Relaxed point defects in MgBe31C16 (I-43m)

Each is one defect in a periodic cell, named by the atoms that it adds and removes. Nearby atoms may have rearranged, and its site needn't be the most stable one. Unless it was free, the lattice is the bulk crystal's, which may come from another functional.

One interstitial H atom (Be62C32HMg2, charge +1), loosely relaxed in r2SCAN+rVV10:
97
Lattice="0 0 -8.7268 0 8.7268 0 8.7268 0 0" pbc="T T T"
Be 4.385 0.003 -8.724
Be 4.369 2.18 -8.725
Be 2.179 4.374 -8.726
Be 8.718 6.445 -8.719
Be 6.538 6.538 -8.708
H 2.204 1.117 -7.604
C 5.444 1.079 -7.647
C 3.264 3.277 -7.643
C 7.653 3.271 -7.645
C 1.079 5.445 -7.646
C 5.446 5.444 -7.642
C 3.262 7.639 -7.65
C 7.572 7.567 -7.558
C 1.123 1.19 -7.54
Be 4.386 2.17 -6.557
Be 6.567 2.158 -6.568
Be 6.546 4.341 -6.551
Be 2.168 4.403 -6.554
Be 4.363 4.362 -6.64
Be 2.156 6.538 -6.571
Be 4.345 6.543 -6.553
Be 4.369 0.002 -6.547
Be 0.017 2.224 -6.501
Be 8.72 4.372 -6.544
Be 6.524 6.525 -6.519
Be 8.699 6.525 -6.537
Be 2.196 8.642 -6.462
Be 6.533 8.706 -6.54
Be 2.207 2.291 -6.437
Be 8.706 8.689 -6.422
C 3.263 1.083 -5.45
C 7.653 1.082 -5.455
C 5.524 3.192 -5.535
C 3.197 5.523 -5.532
C 1.083 3.293 -5.434
C 7.642 5.444 -5.445
C 1.082 7.636 -5.444
C 5.442 7.645 -5.45
Be 2.179 0.001 -4.353
Be 6.544 0 -4.362
Be 8.721 0 -4.356
Be 4.363 2.087 -4.364
Be 6.545 2.175 -4.385
Be 8.72 2.182 -4.354
Be 0.002 4.367 -4.359
Be 2.092 4.367 -4.359
Mg 4.37 4.365 -4.361
Be 6.645 4.364 -4.363
Be 0.001 6.542 -4.357
Be 2.177 6.544 -4.383
Be 4.365 6.644 -4.366
Be 4.365 8.725 -4.364
Be 2.168 2.172 -4.324
Be 6.55 6.549 -4.34
C 1.079 1.08 -3.282
C 5.446 1.084 -3.283
C 7.642 3.281 -3.282
C 1.089 5.447 -3.28
C 3.282 7.642 -3.288
C 7.648 7.648 -3.276
C 3.196 3.194 -3.203
C 5.529 5.531 -3.196
Be 8.718 0.007 -2.28
Be 6.538 0.018 -2.188
Be 2.156 2.156 -2.188
Be 4.345 2.173 -2.184
Be 6.524 2.207 -2.202
Be 8.7 2.189 -2.2
Be 2.177 4.343 -2.183
Be 0.001 4.37 -2.185
Be 6.549 4.386 -2.177
Be 0.026 6.54 -2.187
Be 2.216 6.517 -2.209
Be 4.39 6.548 -2.178
Be 6.569 6.567 -2.16
Be 2.181 8.706 -2.234
Be 4.369 8.724 -2.188
Be 4.365 4.361 -2.083
C 7.571 1.168 -1.16
C 1.182 7.559 -1.167
C 3.263 1.076 -1.088
C 1.082 3.283 -1.091
C 5.442 3.277 -1.082
C 3.282 5.438 -1.084
C 7.648 5.45 -1.079
C 5.45 7.648 -1.078
Be 2.339 8.572 -0.156
Be 2.195 2.263 -0.082
Be 6.46 0.001 0.001
Be 6.535 2.187 -0.02
Be 8.71 2.304 -0.036
Be 4.365 4.362 -0.001
Be 6.544 4.365 0
Be 8.721 4.37 0
Be 2.181 6.492 -0.021
Be 4.369 6.538 -0.002
Mg 0.014 8.72 -0.006

One interstitial H atom (Be62C32HMg2, charge -1), loosely relaxed in r2SCAN+rVV10:
97
Lattice="0 0 -8.7268 0 8.7268 0 8.7268 0 0" pbc="T T T"
Mg 0.004 0.004 -8.722
Be 2.188 2.187 -8.709
Be 6.531 6.53 -8.719
C 3.285 3.284 -7.71
C 7.645 3.276 -7.661
C 5.439 5.439 -7.654
C 3.276 7.644 -7.661
C 5.45 1.079 -7.649
C 1.167 1.167 -7.561
C 1.079 5.449 -7.649
C 7.557 7.556 -7.572
Be 6.581 2.157 -6.571
Be 4.344 4.343 -6.642
Be 6.556 4.335 -6.563
Be 2.157 6.581 -6.57
Be 4.335 6.556 -6.563
Be 2.187 0.018 -6.541
Be 4.362 0 -6.547
Be 0.018 2.187 -6.541
Be 2.224 2.224 -6.504
Be 4.363 2.21 -6.516
Be 0 4.362 -6.547
Be 2.211 4.362 -6.515
Be 6.519 6.519 -6.53
Be 8.7 6.534 -6.546
Be 6.535 8.7 -6.546
Be 8.725 8.726 -6.443
C 7.644 1.067 -5.452
C 5.598 3.196 -5.532
C 7.634 5.449 -5.453
C 3.196 5.598 -5.531
C 1.066 7.645 -5.452
C 5.45 7.634 -5.453
C 3.284 1.017 -5.443
C 1.017 3.284 -5.444
H 3.285 3.285 -5.444
Be 2.181 -0.001 -4.365
Be 4.343 2.084 -4.383
Be -0.001 2.181 -4.366
Be 2.21 2.21 -4.365
Be 6.556 2.165 -4.393
Be 2.085 4.343 -4.384
Mg 4.331 4.331 -4.4
Be 6.628 4.341 -4.387
Be 8.707 4.359 -4.37
Be 6.536 6.537 -4.356
Be 8.716 6.541 -4.371
Be 2.165 6.556 -4.393
Be 4.341 6.629 -4.387
Be 4.359 8.707 -4.369
Be 6.541 8.716 -4.371
Be 8.722 8.722 -4.367
C 1.079 1.079 -3.278
C 5.439 1.074 -3.288
C 7.634 3.275 -3.279
C 1.074 5.439 -3.288
C 3.274 7.634 -3.278
C 7.637 7.637 -3.283
C 5.513 5.513 -3.214
C 3.196 3.196 -3.13
Be 8.721 8.721 -2.278
Be 6.531 0.008 -2.197
Be 4.335 2.165 -2.171
Be 6.52 2.197 -2.208
Be 8.7 2.182 -2.193
Be 2.165 4.334 -2.171
Be 6.537 4.372 -2.191
Be 8.716 4.357 -2.186
Be 0.008 6.531 -2.197
Be 2.197 6.52 -2.207
Be 4.372 6.537 -2.191
Be 6.553 6.553 -2.175
Be 2.181 8.7 -2.193
Be 4.357 8.716 -2.186
Be 2.157 2.157 -2.146
Be 4.341 4.341 -2.097
C 7.557 1.154 -1.171
C 1.154 7.557 -1.17
C 3.276 1.066 -1.083
C 1.066 3.276 -1.083
C 5.45 3.274 -1.093
C 3.274 5.45 -1.093
C 7.637 5.445 -1.09
C 5.446 7.637 -1.09
Be 4.362 2.181 -0.001
Be 6.535 2.181 -0.028
Be 8.726 2.285 -0.002
Be 2.181 4.362 -0.001
Be 4.358 4.358 -0.021
Be 6.542 4.356 -0.011
Be 8.722 4.361 -0.006
Be 8.721 6.45 -0.006
Be 2.182 6.535 -0.027
Be 4.357 6.541 -0.012
Be 2.285 8.725 -0.002
Be 4.361 8.722 -0.006
Be 6.451 8.72 -0.007

One interstitial H atom (Be124C64HMg4, atomic moments summing to 0.6 μB), loosely relaxed in r2SCAN+rVV10:
193
Lattice="-8.7268 -8.7268 0 -8.7268 0 -8.7268 0 -8.7268 -8.7268" pbc="T T T"
Be -15.267 -15.267 -17.439
Be -10.914 -10.913 -17.433
Mg -8.725 -8.724 -17.449
C -14.17 -14.17 -16.401
C -12.008 -12.008 -16.369
C -16.29 -16.291 -16.29
C -9.891 -9.891 -16.289
Be -13.091 -13.091 -15.369
Be -15.267 -17.44 -15.266
Be -17.44 -15.267 -15.266
Be -15.254 -15.254 -15.254
Be -10.928 -10.928 -15.25
Be -8.747 -10.915 -15.264
Be -10.915 -8.747 -15.264
Be -8.729 -8.729 -15.173
C -11.894 -14.253 -14.253
C -14.253 -11.895 -14.252
C -14.17 -16.401 -14.17
C -16.401 -14.17 -14.17
H -14.189 -14.187 -14.19
C -9.81 -12.007 -14.172
C -12.007 -9.809 -14.172
C -7.646 -9.81 -14.175
C -9.81 -7.646 -14.175
Be -13.092 -15.369 -13.091
Be -15.369 -13.091 -13.092
Mg -13.084 -13.083 -13.082
Be -10.803 -13.094 -13.094
Be -10.903 -10.903 -13.068
Be -8.727 -10.908 -13.092
Be -13.093 -10.803 -13.094
Be -10.908 -8.727 -13.092
Be -8.728 -8.727 -13.09
Be -6.546 -8.734 -13.09
Be -6.551 -6.552 -13.064
Be -8.734 -6.546 -13.09
C -12.008 -16.369 -12.007
C -9.81 -14.173 -12.007
C -16.369 -12.007 -12.007
C -7.642 -12.008 -12.008
C -14.173 -9.81 -12.007
C -9.807 -9.807 -12.005
C -5.445 -9.813 -12.006
C -12.008 -7.642 -12.008
C -7.644 -7.644 -12.005
C -9.813 -5.445 -12.006
C -14.252 -14.251 -11.896
C -11.925 -11.925 -11.925
Be -8.726 -8.726 -11.007
Be -10.914 -17.434 -10.912
Be -8.747 -15.265 -10.914
Be -10.928 -15.249 -10.929
Be -10.903 -13.068 -10.902
Be -8.727 -13.09 -10.909
Be -17.434 -10.913 -10.912
Be -15.249 -10.928 -10.929
Be -13.068 -10.903 -10.902
Be -10.888 -10.888 -10.89
Be -8.707 -10.914 -10.913
Be -6.523 -10.93 -10.931
Be -15.266 -8.747 -10.914
Be -13.09 -8.727 -10.909
Be -10.914 -8.707 -10.913
Be -6.539 -8.748 -10.913
Be -4.363 -8.728 -10.907
Be -6.567 -6.567 -10.879
Be -4.381 -6.554 -10.895
Be -10.929 -6.523 -10.931
Be -8.748 -6.538 -10.913
Be -8.728 -4.363 -10.908
Be -6.554 -4.381 -10.895
Be -13.093 -13.093 -10.804
C -9.893 -16.288 -9.892
C -16.287 -9.893 -9.893
C -7.56 -9.893 -9.893
C -9.893 -7.561 -9.893
C -12.007 -14.173 -9.81
C -7.647 -14.175 -9.81
C -14.172 -12.007 -9.81
C -9.807 -12.005 -9.807
C -5.445 -12.006 -9.814
C -12.005 -9.807 -9.807
C -3.278 -9.808 -9.808
C -14.175 -7.647 -9.81
C -5.448 -7.647 -9.807
C -12.006 -5.445 -9.814
C -7.647 -5.448 -9.807
C -9.808 -3.278 -9.808
Be -10.915 -15.265 -8.746
Be -8.729 -15.173 -8.729
Be -10.908 -13.09 -8.729
Be -8.728 -13.09 -8.727
Be -6.546 -13.089 -8.735
Be -8.726 -11.006 -8.727
Be -15.266 -10.915 -8.746
Be -13.09 -10.908 -8.729
Be -10.914 -10.914 -8.707
Be -6.539 -10.913 -8.748
Be -4.363 -10.907 -8.729
Be -15.172 -8.729 -8.729
Be -13.09 -8.727 -8.727
Be -11.006 -8.726 -8.727
Mg -8.724 -8.724 -8.723
Be -6.445 -8.727 -8.728
Be -4.364 -8.726 -8.725
Be -2.28 -8.726 -8.726
Be -13.089 -6.546 -8.735
Be -10.913 -6.538 -8.747
Be -6.539 -6.539 -8.703
Be -4.363 -6.545 -8.726
Be -8.727 -6.446 -8.728
Be -10.908 -4.363 -8.729
Be -8.727 -4.364 -8.725
Be -6.545 -4.363 -8.726
Be -4.363 -4.363 -8.725
Be -8.726 -2.28 -8.726
C -9.81 -14.175 -7.646
C -12.008 -12.008 -7.643
C -7.644 -12.005 -7.644
C -9.892 -9.891 -7.562
C -14.175 -9.81 -7.646
C -5.448 -9.807 -7.646
C -12.005 -7.644 -7.644
C -7.564 -7.564 -7.564
C -3.279 -7.644 -7.644
C -9.807 -5.448 -7.646
C -5.444 -5.444 -7.642
C -7.644 -3.279 -7.644
Be -6.551 -13.064 -6.551
Be -6.567 -10.878 -6.568
Be -4.381 -10.896 -6.552
Be -13.064 -6.551 -6.551
Be -10.878 -6.567 -6.568
Be -2.162 -6.566 -6.567
Be -10.897 -4.381 -6.552
Be -4.363 -4.363 -6.644
Be -2.178 -4.384 -6.551
Be -6.566 -2.162 -6.567
Be -4.384 -2.177 -6.551
Be -8.734 -13.089 -6.547
Be -10.929 -10.93 -6.525
Be -8.748 -10.914 -6.538
Be -13.089 -8.734 -6.547
Be -10.914 -8.747 -6.538
Be -6.539 -8.703 -6.538
Be -4.363 -8.725 -6.545
Be -8.703 -6.539 -6.538
Be -6.524 -6.525 -6.526
Be -4.344 -6.55 -6.549
Be -8.725 -4.363 -6.545
Be -6.55 -4.344 -6.549
Be -8.727 -8.727 -6.447
C -3.197 -5.529 -5.529
C -5.529 -3.198 -5.529
C -9.813 -12.006 -5.445
C -12.007 -9.813 -5.445
C -7.647 -9.807 -5.448
C -9.807 -7.646 -5.448
C -5.444 -7.641 -5.444
C -7.641 -5.444 -5.444
Be -8.728 -10.907 -4.364
Be -6.553 -10.897 -4.38
Be -10.908 -8.728 -4.364
Be -8.726 -8.726 -4.363
Be -6.545 -8.725 -4.364
Be -4.363 -8.725 -4.362
Be -10.897 -6.553 -4.38
Be -4.363 -6.643 -4.363
Be -2.177 -6.551 -4.383
Be -8.725 -6.545 -4.364
Be -8.726 -4.363 -4.362
Be -6.643 -4.363 -4.363
Mg -4.362 -4.361 -4.36
Be -2.085 -4.364 -4.364
Be -0.006 -4.36 -4.359
Be -6.551 -2.177 -4.383
Be -4.364 -2.085 -4.364
Be -4.361 -0.006 -4.359
Be -6.55 -6.55 -4.343
Be -2.177 -2.176 -4.341
C -9.808 -9.808 -3.279
C -7.644 -7.644 -3.28
C -5.528 -5.528 -3.199
C -3.201 -3.202 -3.201
Be -8.726 -8.726 -2.281
Be -6.566 -6.566 -2.163
Be -4.383 -6.552 -2.176
Be -6.552 -4.383 -2.176
Be -2.176 -4.343 -2.175
Be -4.343 -2.176 -2.175
Be -2.162 -2.162 -2.163
Be -4.364 -4.364 -2.085
Be -4.361 -4.36 -0.006
